Relaxed structures: amorphous Mo74Ti21N5

A learned potential made each cell by melting and quenching, and DFT then relaxed it at 0 K.

A cell of the glass, with its volume free (Mo73N4Ti21), relaxed in r2SCAN:
98
Lattice="11.57 0 0 0 11.57 0 0 0 11.57" pbc="T T T"
Mo 0.452 5.416 0.448
Mo 3.047 3.354 0.537
Mo 1.141 0.899 0.573
Mo 9.908 0.11 0.666
Mo 11.102 2.86 0.731
Mo 5.212 5.745 0.699
Mo 5.683 1.543 0.863
Mo 2.544 10.31 0.937
Mo 9.405 4.923 1.048
N 9.486 1.933 1.558
Mo 6.861 4.164 1.707
Mo 7.66 6.931 1.679
Ti 10.449 7.46 1.766
Mo 1.837 7.889 1.837
Mo 11.568 9.953 1.81
Mo 4.936 8.199 1.923
Mo 2.859 5.653 2.023
Mo 8.023 9.534 2.006
Mo 3.578 0.92 2.209
Mo 8.028 0.635 2.393
Mo 5.49 10.685 2.404
Mo 1.657 2.886 2.579
Mo 4.501 3.585 2.693
Ti 8.72 3.169 3.015
Mo 11.362 4.726 3.18
Ti 10.718 1.516 3.258
Mo 6.051 1.65 3.638
Ti 5.502 5.837 3.563
Mo 1.398 0.212 3.684
Mo 8.905 5.739 3.741
Mo 2.865 9.727 3.691
Mo 10.008 10.715 3.799
Mo 0.35 7.181 3.963
Mo 6.401 8.109 4.054
Ti 9.165 8.365 4.182
Mo 3.507 7.433 4.289
Mo 2.305 4.884 4.398
Mo 7.152 10.575 4.572
Mo 6.801 3.813 4.831
Ti 3.476 2.341 4.85
Mo 0.6 2.626 5.111
Mo 0.355 9.59 5.109
Mo 4.294 11.546 5.053
Mo 8.399 1.247 5.279
Mo 9.582 3.519 5.582
Mo 7.381 6.116 5.788
Mo 4.395 4.614 5.911
Mo 11.448 5.181 5.946
Mo 5.029 9.391 5.913
Mo 1.882 0.393 6.191
Ti 1.843 6.844 6.362
Ti 10.872 0.659 6.502
Ti 5.9 1.754 6.464
N 7.621 2.995 6.546
Ti 10.442 7.505 6.467
Mo 9.44 10.124 6.53
Mo 7.533 8.522 6.659
Mo 4.957 6.904 6.769
Mo 2.697 9.432 6.806
Mo 1.89 3.704 6.943
N 8.844 0.413 7.199
Mo 6.915 11.183 7.233
Mo 11.152 3.171 7.888
Ti 6.363 4.152 7.9
Ti 9.332 5.4 7.924
Ti 0.387 9.554 7.946
Mo 3.853 2.382 8.055
Ti 8.518 2.249 8.186
Ti 4.279 11.341 8.154
Mo 3.403 4.997 8.368
Mo 1.627 0.813 8.653
Mo 7.379 6.912 8.7
Mo 0.394 6.076 8.823
Mo 2.59 7.573 8.8
Mo 4.936 8.84 8.775
Mo 9.755 8.362 8.856
Mo 9.218 11.311 9.171
Mo 7.222 9.765 9.351
Mo 6.206 1.192 9.522
N 7.12 3.088 9.606
Mo 5.081 6.329 9.615
Mo 2.478 10.135 9.844
Mo 10.919 1.436 9.859
Ti 1.523 3.327 9.973
Mo 10.265 4.146 10.099
Ti 5.183 3.577 10.532
Mo 7.514 4.996 10.505
Mo 0.008 10.477 10.525
Ti 3.532 1.143 10.649
Mo 9.606 6.624 10.72
Ti 2.669 5.77 10.813
Mo 0.541 8.005 10.938
Mo 6.725 8.012 11.14
Ti 4.951 10.401 11.243
Ti 8.31 2.345 11.297
Mo 3.66 8.063 11.301
Mo 9.324 9.11 11.355
Mo 7.371 11.191 11.519

A cell of the glass, with its volume free (Mo75N6Ti21), relaxed in r2SCAN:
102
Lattice="11.661 0 0 0 11.661 0 0 0 11.661" pbc="T T T"
Mo 4.749 3.191 0.06
Mo 2.469 1.553 0.176
Mo 7.087 4.631 0.311
Mo 10.145 4.137 0.467
Ti 3.064 10.629 0.509
Ti 4.015 5.907 0.613
Mo 7.385 2.011 0.761
Mo 6.324 10.627 0.81
N 1.971 6.185 0.919
Mo 11.571 6.299 0.893
N 1.238 9.701 0.998
Ti 0.283 11.548 1.004
Ti 10.879 8.972 1.226
Mo 4.851 8.563 1.349
Mo 9.055 6.706 1.36
Ti 9.017 11.312 1.595
Mo 4.781 1.121 1.799
Mo 0.492 2.788 1.802
Ti 2.265 8.064 1.807
Mo 6.495 6.51 2.329
Mo 3.102 3.289 2.409
Mo 7.813 8.77 2.351
Mo 5.542 3.956 2.508
N 10.735 10.651 2.46
Ti 9.567 2.342 2.746
Mo 8.155 4.434 2.688
Ti 2.145 0.753 2.791
Ti 1.678 5.412 2.899
Mo 10.697 4.785 3.183
N 3.932 8.446 3.226
Mo 0.943 9.966 3.192
Mo 4.069 10.542 3.288
Mo 6.653 11.003 3.316
Mo 7.016 2.04 3.515
Mo 4.117 6.42 3.495
Mo 11.09 0.706 3.599
Mo 11.563 7.386 3.642
Mo 8.675 6.911 4.139
Ti 9.89 9.706 4.057
Mo 4.333 1.509 4.346
Ti 5.769 8.486 4.385
Mo 6.324 5.192 4.785
Ti 1.612 2.861 4.866
Mo 3.845 4.115 4.944
Ti 2.87 8.578 4.916
Mo 8.558 0.715 5.013
Mo 1.002 11.466 5.296
Mo 8.733 4.099 5.403
N 2.554 1.127 5.605
Mo 10.785 2.336 5.649
Mo 11.27 5.487 5.622
Mo 6.042 11.51 5.696
Mo 0.499 8.684 5.848
Mo 7.752 9.551 5.802
Mo 2.087 6.13 5.907
Ti 6.341 2.677 6.134
Mo 9.823 7.93 6.127
Mo 4.513 6.819 6.26
Mo 10.27 11.071 6.337
Ti 3.421 11.027 6.361
Mo 7.19 6.945 6.49
Mo 3.89 2.052 7.004
Mo 8.32 1.73 7.431
Mo 1.57 4.092 7.351
Mo 4.698 4.546 7.396
Mo 5.347 9.323 7.409
Ti 1.319 1.455 7.457
Mo 10.485 3.588 7.726
Mo 7.503 4.69 7.784
Mo 9.694 6.076 7.905
Mo 0.957 10.319 7.888
Mo 0.503 7.102 8.039
Mo 2.808 8.383 7.984
Mo 7.987 10.758 8.103
Mo 5.643 0.395 8.182
Mo 10.292 9.236 8.362
Ti 10.374 0.876 8.571
Mo 7.938 8.177 8.698
Ti 5.535 7.148 8.833
Mo 3.052 5.71 8.95
Ti 6.316 2.662 9.249
Mo 3.297 11.111 9.247
Mo 3.249 2.705 9.464
Mo 11.503 5.195 9.784
Mo 8.999 3.172 9.855
Mo 5.589 4.95 9.929
Mo 1.039 0.384 10.036
Mo 0.351 2.793 10.018
Mo 5.862 9.859 10.062
Mo 7.847 0.403 10.336
Ti 8.523 6.004 10.325
Mo 10.575 7.637 10.435
Mo 3.806 8.472 10.451
N 3.627 4.556 10.584
Mo 0.984 9.384 10.577
Mo 10.216 10.722 10.565
Ti 1.723 6.956 10.666
Mo 5.072 0.743 10.835
Mo 8.401 9.132 11.178
Mo 10.183 1.564 11.497
Mo 6.556 7.378 11.455
Mo 1.873 4.255 11.628

A cell of the glass, with its volume free (Mo73N4Ti21), relaxed in r2SCAN:
98
Lattice="11.5673 0 0 0 11.5673 0 0 0 11.5673" pbc="T T T"
Mo 9.04 0.568 0.031
Mo 11.565 5.496 0.136
Ti 6.253 0.326 0.342
N 4.064 4.069 0.296
Mo 3.26 8.37 0.389
Mo 1.694 0.935 0.737
Mo 7.422 7.249 0.654
Ti 5.823 4.845 0.846
Mo 9.901 9.814 0.751
Mo 3.71 10.962 0.88
Ti 8.833 5.006 1.041
Mo 5.671 9.311 1.281
Mo 4.271 2.052 1.488
Mo 1.02 9.82 1.576
Mo 0.686 3.753 1.82
Mo 10.204 7.572 1.824
Mo 6.941 2.24 2.002
Mo 9.648 2.713 1.975
Mo 1.562 6.785 1.976
Mo 11.116 0.699 2.17
Mo 4.859 7.021 2.187
Ti 3.341 4.544 2.334
Mo 8.13 11.441 2.484
Mo 7.725 8.839 2.826
Mo 10.574 5.544 3.08
Mo 5.465 11.268 3.052
Mo 3.146 9.179 3.166
Mo 2.509 0.01 3.304
Mo 5.699 4.311 3.443
Mo 7.473 6.309 3.423
Mo 10.309 10.12 3.492
Ti 1.911 2.404 3.57
Mo 8.16 3.715 3.793
Mo 0.603 8.333 3.862
Mo 4.471 2.031 4.154
Mo 2.95 6.557 4.27
Mo 5.458 8.644 4.255
Mo 10.896 3.113 4.39
Mo 1.128 4.907 4.539
Ti 9.522 7.946 4.616
Mo 9.26 0.977 4.69
Mo 0.227 0.617 4.854
Mo 6.842 1.494 4.987
Ti 7.483 10.305 5.166
Mo 5.168 6.407 5.298
Mo 4.372 10.876 5.381
Mo 3.533 3.835 5.521
Ti 9.332 5.437 5.504
Mo 1.473 10.149 5.529
Ti 6.378 4.08 5.962
Mo 2.648 1.083 6.153
Ti 0.432 7.095 6.153
Mo 7.487 7.442 6.18
Mo 3.027 8.333 6.206
Mo 10.214 9.815 6.249
Ti 0.984 2.812 6.543
Mo 9.065 2.882 6.484
Mo 8.42 0.523 7.286
Mo 11.063 4.685 7.282
Ti 2.68 5.476 7.267
Ti 5.407 8.913 7.272
N 4.669 4.159 7.414
Mo 5.675 0.242 7.463
Ti 11.317 0.178 7.475
N 1.847 7.378 7.663
Mo 9.786 7.353 7.711
Mo 8.241 5.036 7.886
Mo 5.626 6.046 7.852
Ti 3.242 10.66 7.876
Mo 7.707 9.765 7.978
Mo 3.482 2.612 8.152
Ti 0.782 9.154 8.184
Mo 6.367 2.959 8.299
Ti 9.959 2.009 9.125
Ti 0.633 6.492 9.058
Mo 7.479 7.543 9.133
Ti 3.273 7.814 9.079
Mo 1.468 1.301 9.246
Mo 1.045 3.913 9.176
N 10.937 8.174 9.324
Mo 9.835 9.973 9.357
Mo 7.275 0.536 9.535
Mo 4.194 4.779 9.577
Mo 9.958 4.739 9.804
Mo 5.207 9.893 9.919
Mo 4.016 0.76 10.143
Mo 7.19 5.149 10.188
Mo 2.24 10.305 10.362
Mo 9.645 7.182 10.639
Mo 5.327 7.347 10.643
Mo 5.432 2.739 10.709
Mo 11.47 11.385 10.734
Mo 8.091 2.821 11.049
Mo 7.648 9.63 11.004
Ti 2.489 3.119 11.105
Ti 0.603 8.281 11.07
Mo 11.132 2.675 11.276
Mo 2.685 5.879 11.462

A cell of the glass, with its volume free (Mo75N6Ti21), relaxed in r2SCAN:
102
Lattice="11.6676 0 0 0 11.6676 0 0 0 11.6676" pbc="T T T"
Mo 7.234 2.231 0.126
Mo 6.257 5.487 0.125
Ti 0.099 0.398 0.207
Mo 9.19 4.373 0.24
Mo 2.739 2.941 0.281
Mo 6.313 8.226 0.627
Mo 1.518 7.6 0.654
Mo 4.627 10.517 0.958
Mo 0.155 2.994 1.073
Mo 5.067 1.584 1.29
Mo 9.383 1.807 1.488
Mo 11.285 5.549 1.648
Mo 7.036 11.182 1.57
Mo 4.66 4.329 1.672
Mo 2.169 4.969 1.675
Mo 8.579 6.419 1.738
Mo 2.446 0.626 1.762
Mo 4.039 7.166 1.758
Ti 10.542 8.283 2.119
Mo 0.449 10.269 2.242
Mo 9.613 10.952 2.168
Mo 7.33 3.94 2.277
Mo 7.875 8.696 2.723
Ti 2.846 9.553 2.759
Mo 11.509 1.446 3.037
Mo 5.389 9.214 3.084
Mo 9.731 3.931 3.213
Mo 6.04 6.368 3.168
Mo 1.454 7.008 3.171
Mo 2.899 2.545 3.325
Ti 4.818 0.346 3.627
Ti 7.779 1.468 3.601
Ti 0.711 4.024 4.014
Mo 10.73 6.539 4.048
Mo 5.492 3.42 4.089
Mo 3.518 5.257 4.133
Mo 1.904 11.608 4.179
Mo 7.099 10.726 4.594
Mo 8.318 6.5 4.655
Mo 0.774 8.978 4.694
Mo 9.42 9.131 4.713
Mo 3.67 7.564 4.801
Mo 10.796 11.477 4.842
N 4.425 1.925 4.909
Ti 7.697 4.002 5.237
Mo 10.118 2.325 5.366
Mo 6.309 8.332 5.357
Mo 3.926 9.929 5.482
Mo 1.363 6.083 5.678
Mo 0.995 1.874 5.753
Mo 5.614 5.807 6.01
Mo 6.308 1.588 6.073
Mo 10.322 4.789 6.106
Mo 3.706 0.593 6.24
Ti 3.446 3.302 6.232
Mo 8.539 0.005 6.388
Ti 10.562 7.347 6.526
Mo 1.356 10.987 6.625
Mo 1.723 8.432 6.987
Mo 8.128 8.776 6.99
Mo 10.696 9.865 7.001
Mo 3.269 5.851 7.437
N 6.395 7.323 7.428
Mo 6.024 10.749 7.446
Mo 8.698 2.975 7.547
Mo 5.797 3.712 7.554
Mo 8.012 5.997 7.569
Ti 4.489 8.119 7.601
Mo 0.025 3.336 7.809
Ti 10.51 0.83 7.94
Mo 2.132 1.223 8.185
Ti 0.544 6.018 8.202
N 0.153 8.168 8.239
Mo 4.852 1.523 8.611
Mo 3.703 10.37 8.592
Mo 7.448 1.206 8.9
Ti 5.532 5.95 9.027
Mo 8.684 10.403 9.018
Ti 2.898 3.709 9.084
Ti 10.023 8.011 9.123
Ti 10.031 4.935 9.182
Mo 6.86 8.451 9.227
Ti 0.505 10.467 9.175
N 2.142 5.667 9.383
Mo 7.515 4.06 9.647
Ti 1.869 7.767 9.682
Mo 0.743 2.147 10.037
N 1.526 0.163 10.21
Mo 9.839 2.554 10.24
Ti 6.12 11.036 10.404
Mo 5.136 3.262 10.555
Mo 8.117 6.565 10.565
N 4.076 10.407 10.601
Mo 3.42 0.781 10.688
Mo 0.676 4.806 10.702
Mo 4.346 8.263 10.666
Mo 3.41 5.71 10.994
Ti 9.037 0.105 11.081
Mo 10.724 6.896 11.27
Mo 11.094 9.527 11.458
Ti 2.164 10.099 11.454
Mo 8.589 9.069 11.576

A cell of the glass, with its volume free (Mo73N4Ti21), relaxed in r2SCAN:
98
Lattice="11.5813 0 0 0 11.5813 0 0 0 11.5813" pbc="T T T"
Mo 4.385 10.847 0.195
Mo 9.835 0.739 0.259
Ti 0.587 7.264 0.344
Mo 7.672 6.572 0.402
Mo 5.575 8.319 0.395
N 1.229 9.148 0.448
Ti 1.597 11.097 0.617
Mo 10.535 9.876 0.745
Mo 6.948 1.769 0.845
Mo 3.671 1.478 0.983
Mo 0.617 2.182 1.001
Mo 2.678 3.82 1.595
Ti 3.14 8.483 1.659
Mo 7.971 9.189 1.69
Mo 7.493 4.427 1.824
Mo 4.962 5.481 1.799
Mo 11.305 4.856 1.903
N 4.644 9.83 1.88
Mo 9.609 2.786 1.988
Ti 9.742 7.173 2.17
Mo 8.566 0.064 2.385
N 0.136 6.987 2.39
Ti 5.82 11.553 2.383
Mo 2.004 6.117 2.65
Mo 0.811 8.967 2.63
Mo 11.454 0.364 2.686
Mo 5.152 2.858 2.705
Ti 7.124 6.873 3.124
Mo 2.335 1.431 3.431
Mo 5.493 8.938 3.436
Ti 3.257 10.666 3.478
Ti 10.122 9.907 3.636
Mo 0.662 3.254 3.671
Mo 7.292 2.289 3.81
Mo 9.472 4.544 3.93
Mo 4.247 6.643 3.961
Mo 3.518 4.106 4.225
N 5.284 10.892 4.233
Mo 6.335 4.917 4.484
Mo 11.267 7.203 4.456
Ti 9.587 1.607 4.576
Ti 7.288 11.164 4.711
Mo 2.616 8.321 4.78
Mo 8.07 8.719 4.794
Ti 4.79 1.164 4.925
Mo 1.481 5.436 5.245
Mo 0.676 9.777 5.318
Mo 0.336 0.84 5.393
Mo 8.46 6.429 5.661
Mo 5.718 7.484 5.8
Mo 11.133 3.37 6.025
Ti 5.131 9.965 6.041
Mo 2.377 2.883 6.116
Mo 8.231 3.88 6.228
Mo 2.627 0.142 6.331
Mo 5.29 3.441 6.281
Ti 9.615 10.605 6.292
Mo 7.453 1.587 6.738
Mo 10.594 5.732 6.748
Mo 3.415 6.081 6.764
Mo 0.969 7.558 7.112
Mo 6.204 5.624 7.423
Mo 7.473 8.536 7.397
Mo 4.969 0.355 7.495
Mo 9.932 1.266 7.511
Mo 10.06 8.24 7.549
Ti 2.938 9.165 7.696
Mo 0.412 10.67 7.675
Ti 0.969 1.829 7.999
Ti 1.23 4.58 8.089
Mo 7.451 11.027 8.237
Mo 3.747 2.329 8.298
Ti 9.715 3.7 8.459
Mo 6.511 3.397 8.664
Mo 4.803 7.476 8.897
Mo 3.898 4.737 9.044
Ti 8.349 6.108 8.959
Mo 2.158 6.858 9.297
Mo 5.202 10.013 9.338
Mo 9.618 10.317 9.254
Mo 11.186 6.314 9.38
Mo 2.658 11.434 9.373
Mo 8.415 1.362 9.702
Ti 0.521 9.244 9.881
Mo 7.331 8.496 9.995
Mo 11.568 0.501 10.068
Ti 5.468 1.238 10.116
Mo 2.301 2.249 10.431
Mo 5.953 5.694 10.421
Mo 10.97 3.061 10.532
Mo 3.009 8.919 10.609
Mo 9.694 8.011 10.754
Mo 7.916 3.591 10.856
Mo 1.43 4.675 11.074
Ti 7.363 10.836 11.274
Mo 4.951 3.552 11.449
Mo 9.922 5.27 11.432
Mo 3.458 6.297 11.481

A cell of the glass, with its volume free (Mo75N6Ti21), relaxed in r2SCAN:
102
Lattice="11.6703 0 0 0 11.6703 0 0 0 11.6703" pbc="T T T"
Mo 11.571 1.555 0.094
Mo 0.451 10.272 0.093
N 5.873 8.276 0.181
Mo 7.292 9.877 0.497
Mo 4.568 6.54 0.821
Mo 2.481 11.54 0.754
Mo 6.967 2.673 1.043
Mo 0.129 6.883 0.951
Ti 4.53 9.592 0.962
Mo 2.142 2.762 1.072
Mo 2.16 8.447 1.153
Mo 9.636 11.187 1.192
N 5.968 11.151 1.28
Mo 7.338 5.343 1.403
Mo 9.198 7.71 1.529
Mo 9.646 4.505 1.593
Ti 4.697 0.909 1.691
Ti 4.627 3.856 1.729
Ti 6.54 7.799 2.063
Mo 2.014 5.575 2.239
Mo 0.345 0.525 2.33
Mo 11.247 9.41 2.41
Mo 7.514 0.379 2.509
Mo 0.298 3.561 2.647
N 4.052 5.638 2.702
Ti 9.734 2.006 2.831
Mo 4.031 7.748 3.097
Mo 5.529 10.308 3.222
Mo 2.706 10.475 3.166
Ti 11.005 6.263 3.324
Mo 8.335 9.445 3.33
Mo 2.745 1.456 3.416
Mo 7.516 3.604 3.531
Mo 8.433 6.595 3.755
Ti 1.453 8.05 3.894
Ti 3.178 4.021 3.968
Ti 5.597 5.482 3.973
Mo 5.418 1.942 4.322
Mo 9.667 11.232 4.384
Mo 0.63 11.114 4.582
Mo 10.033 3.979 4.673
Mo 6.308 8.062 4.814
Mo 0.81 2.166 4.908
Mo 10.762 8.412 4.923
Mo 1.105 5.129 5.128
Mo 6.838 10.906 5.231
N 4.683 3.699 5.298
Mo 8.142 1.553 5.385
Mo 4.149 9.413 5.385
Mo 3.007 6.855 5.531
Mo 3.73 0.217 5.641
N 8.11 3.636 5.599
N 5.716 6.448 5.817
Ti 7.549 5.535 5.967
Mo 10.333 6.116 6.191
Ti 8.495 8.594 6.164
Mo 1.857 9.709 6.243
Ti 3.057 2.82 6.411
Mo 10.465 1.264 6.479
Mo 6.26 3.059 6.627
Ti 4.571 5.156 6.7
Ti 11.003 10.224 6.832
Mo 0.826 7.397 6.954
Mo 0.243 3.659 7.071
Mo 8.628 11.033 7.316
Mo 9.184 3.794 7.392
Mo 6.192 0.639 7.526
Ti 1.189 0.76 7.462
Mo 6.019 9.813 7.497
Ti 6.031 7.34 7.664
Ti 2.103 5.408 8.069
Mo 3.254 8.14 8.069
Mo 3.57 10.698 8.185
Mo 8.575 6.362 8.396
Mo 10.417 8.101 8.377
Mo 3.929 1.457 8.453
Mo 8.519 1.701 8.537
Mo 6.72 4.716 8.716
Mo 0.883 9.794 8.9
Mo 4.235 3.881 8.961
Mo 11.107 5.2 8.991
Mo 8.082 8.878 9.198
Mo 10.968 2.381 9.258
Mo 1.779 3.053 9.41
Mo 10.424 11.308 9.56
Ti 4.22 6.447 9.679
Ti 6.429 2.169 9.945
Ti 5.455 9.012 10.001
Mo 1.818 0.52 10.052
Mo 7.743 11.286 10.099
Ti 1.04 7.285 10.157
Mo 8.754 4.102 10.467
Mo 2.861 9.422 10.484
Mo 4.941 11.515 10.493
Mo 9.745 6.47 10.829
Mo 7.057 6.913 10.829
Mo 10.07 9.111 10.982
Mo 5.671 4.533 11.129
Mo 4.043 2.291 11.176
Mo 2.551 5.019 11.203
Mo 8.986 1.732 11.532
Mo 0.065 4.412 11.542
